Relaxed surfaces of Rb2NaLiCa4I12 (C2/m)

Miller indices refer to the conventional cell with roughly a = 15.7 Å, b = 9.1 Å, c = 24.6 Å, beta = 95.8°. A slab's termination, or an adsorbate's site, needn't be the most stable one. Unless it was free, the lattice is the bulk crystal's, which may come from another functional.

A (22-3) slab (24 Ca, 72 I, 6 Li, 6 Na and 12 Rb atoms), relaxed in r2SCAN with the first 42 atoms held:
120
Lattice="9.138 0 0 0.2911 53.3798 0 0 0 26.68" pbc="T T F"
Rb 0.343 49.415 11.468
Rb 6.941 32.236 11.581
Li 4.961 42.221 11.749
I 4.581 8.494 11.836
I 9.113 8.469 11.77
I 9.219 35.101 11.77
I 4.769 35.155 11.769
Ca 2.287 10.601 12.3
Ca 6.848 10.62 12.322
Ca 7.021 37.29 12.278
I 9.141 12.697 12.715
Rb 2.38 23.142 12.663
I 4.568 12.721 12.816
I 4.677 26.069 12.838
I 4.74 39.496 12.796
I 4.797 52.831 12.79
I 0.188 26.108 12.876
I 9.196 39.449 12.858
I 0.338 52.795 12.87
Ca 2.279 1.581 13.34
Na 6.848 1.581 13.34
Ca 2.424 28.271 13.34
Na 6.993 28.271 13.34
I 4.511 3.747 13.81
I 4.79 17.092 13.822
I 4.66 30.434 13.804
I 0.171 30.473 13.842
I 0.051 3.71 13.89
I 0.108 17.045 13.884
I 0.28 43.82 13.864
Rb 2.468 33.399 14.017
I 4.846 43.845 13.965
Ca 6.965 19.251 14.402
Ca 2.561 45.941 14.38
Ca 7.138 45.922 14.358
I 0.267 48.047 14.844
Li 9.025 14.321 14.931
I 4.767 21.44 14.91
I 9.217 21.386 14.911
I 4.873 48.073 14.91
Rb 7.045 24.306 15.099
Rb 4.505 7.127 15.212
I 2.428 34.048 7.709
I 6.932 7.065 7.924
I 6.982 33.969 7.913
Rb 9.109 4.366 8.043
I 2.182 7.033 7.99
Ca 9.123 9.068 8.75
Ca 4.67 35.782 8.78
Ca 9.309 35.759 8.788
I 6.927 24.695 8.943
I 2.408 38.015 8.953
I 2.614 51.308 8.964
I 7.068 51.216 9.083
I 6.998 37.961 9.213
Rb 4.84 48.259 9.244
I 2.088 11.31 9.271
I 7.041 11.336 9.284
I 2.511 24.523 9.292
Na 9.251 26.55 9.738
I 7.175 15.7 9.848
Ca 4.745 26.577 9.779
Ca 4.86 53.232 9.812
Na 9.374 53.259 9.801
I 6.749 2.103 9.869
Li 9.139 13.345 9.906
I 7.026 42.516 9.974
I 2.323 2.133 10.13
Rb 4.598 5.393 10.073
I 2.362 15.51 10.101
I 2.485 28.765 10.242
I 6.918 28.845 10.171
I 2.574 42.255 10.269
I 2.548 19.67 10.658
Ca 4.717 17.508 10.813
Ca 0.259 17.664 10.847
Ca 9.368 44.098 10.859
I 7.015 19.674 11.244
Li 2.304 39.591 11.193
I 2.442 46.481 11.209
I 7.276 46.585 11.245
I 6.71 9.956 15.435
I 6.972 36.868 15.436
I 2.406 10.06 15.471
Li 2.545 16.95 15.487
Ca 4.619 12.444 15.821
Ca 4.589 38.878 15.833
Ca 9.27 39.033 15.867
I 2.3 36.872 16.022
I 2.274 14.287 16.411
I 2.363 27.777 16.438
I 7.068 27.696 16.509
I 2.234 1.029 16.55
I 2.487 41.031 16.579
Rb 9.389 51.149 16.607
I 6.96 14.025 16.706
I 6.946 1.059 16.811
I 6.812 40.841 16.832
Li 4.848 43.197 16.774
Na 4.613 3.282 16.879
Ca 9.127 3.31 16.868
Na 4.736 29.991 16.942
Ca 9.241 29.964 16.901
Rb 9.146 8.282 17.436
I 2.337 32.019 17.388
I 2.76 45.231 17.409
I 6.946 45.206 17.396
I 6.989 18.581 17.467
I 6.919 5.325 17.597
I 2.235 5.234 17.716
I 2.44 18.527 17.727
I 7.059 31.847 17.737
Ca 0.178 20.759 17.9
Ca 4.677 20.783 17.892
Ca 4.864 47.473 17.93
Rb 4.878 52.175 18.637
I 2.666 49.508 18.69
I 7.004 22.572 18.767
I 7.054 49.476 18.756
I 2.421 22.494 18.971

A (22-3) slab (24 Ca, 72 I, 6 Li, 6 Na and 12 Rb atoms), relaxed in r2SCAN with the first 62 atoms held:
120
Lattice="9.138 0 0 0.2911 53.3798 0 0 0 29.933" pbc="T T F"
I 6.996 40.968 12.526
Rb 9.373 51.413 12.474
I 2.241 0.96 12.649
I 2.304 14.387 12.607
I 2.361 27.722 12.601
I 2.423 40.992 12.627
I 6.89 0.999 12.687
I 6.76 14.34 12.669
I 7.04 27.686 12.681
Na 4.557 3.162 13.151
Ca 9.126 3.162 13.151
Na 4.703 29.852 13.151
Ca 9.272 29.852 13.151
I 2.224 5.325 13.615
I 2.366 32.018 13.621
I 2.645 45.363 13.633
I 6.873 5.364 13.653
I 6.982 18.711 13.675
I 7.045 31.981 13.701
I 7.101 45.316 13.695
Rb 9.17 8.29 13.828
I 2.41 18.736 13.776
Ca 0.125 20.832 14.19
Ca 4.702 20.813 14.169
Ca 4.82 47.522 14.213
I 6.969 22.938 14.655
I 2.437 22.964 14.721
Li 6.88 42.592 14.742
I 2.622 49.711 14.721
I 7.072 49.657 14.722
Rb 4.9 52.576 14.91
Rb 2.361 35.398 15.023
I 4.532 11.631 15.212
I 4.638 38.263 15.212
I 9.326 38.317 15.211
Li 0.38 45.382 15.191
I 9.138 11.656 15.278
Ca 6.844 13.762 15.742
Ca 2.441 40.452 15.72
Ca 2.267 13.782 15.764
Rb 6.937 26.304 16.105
I 9.063 2.613 16.232
I 4.56 15.859 16.157
I 9.297 42.658 16.238
I 4.604 2.577 16.312
I 9.125 15.883 16.258
I 9.234 29.231 16.28
I 4.745 29.269 16.318
I 4.615 42.611 16.3
Na 2.267 4.743 16.782
Ca 6.836 4.743 16.782
Na 2.412 31.433 16.782
Ca 6.981 31.433 16.782
I 9.217 33.596 17.246
I 4.609 6.872 17.332
I 9.068 6.909 17.252
I 4.665 20.207 17.326
I 0.209 20.254 17.264
I 4.728 33.634 17.284
I 4.837 46.982 17.306
I 0.265 47.006 17.407
Rb 7.025 36.561 17.459
I 4.533 8.788 7.825
I 9.11 8.694 7.984
Ca 2.189 10.711 8.719
Ca 6.883 10.685 8.756
I 9.093 12.847 8.814
I 4.545 12.778 9.011
I 4.668 17.423 9.759
I 0.114 17.257 9.95
Ca 6.914 19.221 10.674
Li 2.466 18.505 10.97
I 9.23 21.338 11.049
Rb 4.483 7.291 11.114
Li 9.082 14.822 11.109
I 4.791 21.486 11.099
I 6.994 37.091 11.125
Rb 7.144 24.372 11.34
I 2.422 36.965 11.395
I 2.334 10.03 11.699
I 6.709 9.979 11.733
Ca 4.52 12.36 12.15
Ca 4.735 38.835 12.222
Ca 9.254 38.842 12.209
Ca 2.507 49.049 17.701
Ca 7.164 49.044 17.718
Ca 2.394 22.409 17.811
I 4.615 24.567 18.315
I 0.264 24.657 18.31
Li 4.37 17.516 18.482
I 4.838 51.104 18.474
Rb 9.058 10.307 18.701
I 9.405 50.965 18.657
I 2.115 13.116 18.876
I 6.962 13.211 18.922
Li 7.093 20.105 18.872
Rb 2.527 27.686 18.911
Ca 9.148 15.62 19.268
Rb 4.464 1.295 19.719
I 6.773 4.162 19.926
I 6.818 17.466 19.895
I 6.906 31.025 19.891
I 2.465 31.041 20.029
I 2.361 4.2 20.136
Ca 4.535 6.438 20.307
I 2.331 17.156 20.283
Na 9.158 6.366 20.392
Ca 4.675 33.252 20.354
Na 9.298 33.283 20.394
Rb 4.549 11.432 20.856
I 2.417 21.767 20.905
I 6.917 35.279 20.853
I 2.324 8.447 21.026
I 2.495 35.209 21.013
I 6.785 8.358 21.137
I 7.013 21.711 21.148
Ca 4.752 23.912 21.286
Ca 9.244 23.946 21.27
I 2.439 25.725 22.245
I 6.989 25.713 22.305

A (22-3) slab (40 Ca, 120 I, 10 Li, 10 Na and 20 Rb atoms), relaxed in r2SCAN with the first 62 atoms held:
200
Lattice="9.138 0 0 0.2911 53.3798 0 0 0 37.1951" pbc="T T F"
Rb 6.937 26.304 16.105
I 9.063 2.613 16.232
I 4.56 15.859 16.157
I 9.297 42.658 16.238
I 4.604 2.577 16.312
I 9.125 15.883 16.258
I 9.234 29.231 16.28
I 4.745 29.269 16.318
I 4.615 42.611 16.3
Na 2.267 4.743 16.782
Ca 6.836 4.743 16.782
Na 2.412 31.433 16.782
Ca 6.981 31.433 16.782
I 9.217 33.596 17.246
I 4.609 6.872 17.332
I 9.068 6.909 17.252
I 4.665 20.207 17.326
I 0.209 20.254 17.264
I 4.728 33.634 17.284
I 4.837 46.982 17.306
I 0.265 47.006 17.407
Rb 7.025 36.561 17.459
Ca 2.384 22.413 17.844
Ca 2.558 49.084 17.8
Ca 7.118 49.103 17.822
I 4.824 51.209 18.286
Li 4.444 17.483 18.373
I 4.636 24.548 18.353
I 0.186 24.602 18.352
I 0.292 51.234 18.352
Rb 2.464 27.467 18.541
Rb 9.063 10.289 18.654
I 2.202 13.154 18.843
I 6.89 13.208 18.842
Li 7.082 20.273 18.822
I 2.387 39.901 18.843
I 6.993 39.927 18.909
Ca 9.143 15.343 19.351
Ca 4.699 42.033 19.374
Ca 9.26 42.052 19.395
Rb 4.501 1.195 19.736
I 2.415 44.13 19.788
I 6.798 4.122 19.911
I 2.309 4.16 19.949
I 2.179 17.502 19.931
I 6.861 17.549 19.869
I 2.459 30.847 19.943
I 6.918 30.884 19.863
I 6.98 44.154 19.889
Ca 4.545 6.324 20.413
Na 9.114 6.324 20.413
Ca 4.691 33.013 20.413
Na 9.26 33.013 20.413
I 2.292 8.525 20.915
I 6.781 8.487 20.877
I 2.401 21.873 20.937
I 6.923 35.179 20.883
I 7.203 48.525 20.895
I 6.967 21.897 21.038
I 2.464 35.143 20.963
I 2.521 48.478 20.958
Rb 4.589 11.452 21.09
I 4.571 8.818 7.795
I 9.142 8.731 7.949
Ca 2.234 10.696 8.745
Ca 6.909 10.686 8.758
I 9.135 12.852 8.824
I 4.574 12.788 9.063
I 4.729 17.35 9.803
I 0.132 17.211 10.001
Ca 6.942 19.121 10.815
Li 2.502 18.357 10.961
Rb 4.546 7.173 11.056
Li 9.128 14.719 11.078
I 9.221 21.304 11.053
I 4.841 21.45 11.096
Rb 7.167 24.321 11.277
I 2.386 37.121 11.345
I 6.972 37.119 11.311
I 2.407 9.987 11.713
I 6.728 9.963 11.725
Ca 4.57 12.317 12.195
I 2.264 27.821 12.195
Ca 4.72 38.918 12.304
Ca 9.208 38.95 12.287
I 6.884 1.033 12.411
I 6.949 41.143 12.419
I 2.2 0.947 12.532
I 7.005 27.652 12.627
I 2.298 14.333 12.661
I 6.836 14.336 12.662
I 2.406 41.088 12.653
Rb 9.406 51.4 12.663
Na 4.508 2.996 13.238
Ca 9.127 2.977 13.249
Na 4.583 29.655 13.18
Ca 9.29 29.701 13.217
I 2.188 5.207 13.259
I 2.52 45.661 13.3
I 6.872 5.24 13.535
I 2.342 31.882 13.563
I 2.446 18.756 13.721
I 7.024 31.843 13.654
I 7.144 45.397 13.669
Rb 9.167 8.325 13.85
I 6.988 18.708 13.866
Ca 0.165 20.85 14.161
Ca 4.711 20.868 14.15
Ca 4.812 47.267 14.297
I 7.011 22.956 14.645
I 7 49.639 14.646
I 2.445 22.992 14.739
Rb 2.311 35.245 14.683
Li 6.87 42.787 14.684
I 2.704 49.725 14.687
Rb 4.9 52.568 14.878
Li 0.453 45.393 15.07
I 4.562 11.621 15.272
I 9.127 11.617 15.323
I 4.563 38.222 15.271
I 9.346 38.304 15.263
Ca 2.266 13.798 15.739
Ca 6.853 13.8 15.734
Ca 2.425 40.479 15.75
Ca 4.676 24.002 21.449
Ca 9.266 23.986 21.427
Ca 0.297 50.545 21.436
I 2.391 26.105 21.937
I 2.474 52.857 21.899
I 7.263 52.902 21.868
I 6.991 26.12 21.955
Rb 0.049 2.389 22.25
Rb 6.892 38.579 22.31
I 9.089 14.763 22.495
I 9.202 41.476 22.505
I 4.755 41.57 22.541
Li 2.303 44.882 22.463
Li 4.897 48.187 22.466
I 4.526 14.788 22.571
Ca 7.035 43.736 22.913
Ca 2.234 16.944 22.996
Ca 6.823 16.936 22.992
I 4.544 19.059 23.295
Rb 2.364 29.553 23.352
I 4.478 5.771 23.505
I 9.088 18.988 23.473
I 9.143 5.762 23.594
I 4.696 32.402 23.575
I 9.257 32.437 23.642
I 4.71 45.715 23.598
I 9.224 45.596 23.821
Ca 2.273 7.93 24.04
Ca 2.404 34.579 24.046
Na 6.792 7.932 24.071
Na 6.96 34.679 24.124
I 9.166 10.112 24.322
I 4.563 36.823 24.341
I 0.237 36.876 24.269
I 4.485 10.081 24.509
I 4.771 23.396 24.535
I 9.222 23.362 24.587
I 0.282 50.208 24.625
I 4.868 50.104 24.735
Ca 7.069 52.281 24.831
Ca 2.647 52.261 24.866
Rb 2.471 39.774 25.02
Ca 6.954 25.558 25.056
I 9.151 27.772 25.534
I 4.84 27.851 25.53
I 9.135 0.886 25.735
I 4.566 0.798 25.824
Li 8.926 20.662 25.761
Rb 4.461 13.49 25.943
I 6.644 16.366 26.102
Li 2.507 23.268 26.13
I 2.401 16.463 26.16
Ca 4.576 18.857 26.349
Rb 7.078 30.888 26.275
Rb 8.989 4.526 26.955
I 2.242 20.665 27.127
I 2.274 34.299 27.121
I 2.137 7.438 27.187
Ca 9.068 9.743 27.327
I 6.987 34.35 27.3
I 6.921 7.479 27.366
Ca 9.185 36.565 27.377
I 6.832 20.426 27.48
Na 4.699 36.585 27.505
Na 4.551 9.597 27.619
I 7.034 38.679 27.554
Rb 9.098 14.654 28.055
I 6.868 11.717 28.199
I 6.976 24.97 28.152
I 2.166 11.633 28.298
I 2.291 38.416 28.306
I 2.432 24.919 28.394
Ca 0.175 27.109 28.503
Ca 4.661 27.14 28.489
I 2.409 28.962 29.446
I 6.995 28.914 29.503
